Relaxed structures: F-43m AgI(110) on F-43m CdTe(110)

1 cell of AgI(110) on 1 of CdTe(110), with [1-10] along [1-10]; the film is strained by +0.2% and +0.2% in the plane and −0.3% along its normal. The learned potential PET-MAD placed the film on the substrate, for up to three pairs of terminations. DFT then relaxed up to 6 Å on each side of the interface, with the rest of the substrate held and the rest of the film rigid, and the same atoms of each slab alone.

The strained slab of F-43m AgI(110) alone (8 Ag and 8 I atoms), relaxed in r2SCAN+rVV10:
16
Lattice="4.6152 0 0 0 6.5269 0 0 0 30.24" pbc="T T F"
I 4.355 5.128 6.944
Ag 2.01 4.274 8.262
Ag 0.405 0.127 9.17
I 2.621 1.8 9.437
Ag 2.428 3.576 11.633
I 0.12 5.203 11.631
Ag 0.12 0.313 13.929
I 2.427 1.94 13.927
Ag 2.428 3.576 16.225
I 0.12 5.203 16.224
Ag 0.12 0.313 18.521
I 2.427 1.94 18.52
I 0.157 5.099 20.752
Ag 2.477 3.394 20.967
Ag 0.081 1.164 21.901
I 2.393 1.895 23.296
